Relaxed surfaces of CuCd2GaTe4 (I-4)

Miller indices refer to the conventional cell with roughly a = 6.3 Å, c = 12.5 Å. A slab's termination, or an adsorbate's site, needn't be the most stable one. Unless it was free, the lattice is the bulk crystal's, which may come from another functional.

A (101) slab (6 Cd, 3 Cu, 3 Ga and 12 Te atoms), relaxed in r2SCAN+rVV10 with the first 11 atoms held:
24
Lattice="6.2864 0 0 -3.1432 6.9291 0 0 0 30.4893" pbc="T T F"
Te 1.593 6.046 11.549
Cu 3.143 4.077 12.095
Te 1.764 2.032 12.792
Ga 0 6.829 13.495
Te -1.593 4.794 14.007
Cd 0 2.652 14.896
Te 4.523 0.586 15.633
Cd 3.143 5.403 16.296
Te 1.593 3.194 17.151
Cu 3.143 1.226 17.697
Te -1.379 6.11 18.395
Te 1.929 5.033 7.202
Te 1.48 0.806 8.263
Ga 2.71 3.053 8.495
Cd 0.034 5.656 9.127
Te 4.68 3.501 10.124
Cd 0.043 1.248 10.632
Ga 0.005 3.998 19.054
Te 4.779 1.873 19.617
Cd -2.949 6.712 20.649
Te 1.476 4.605 21.172
Cd 2.807 2.08 21.54
Cu -0.239 5.898 22.308
Te 1.27 0.509 23.164
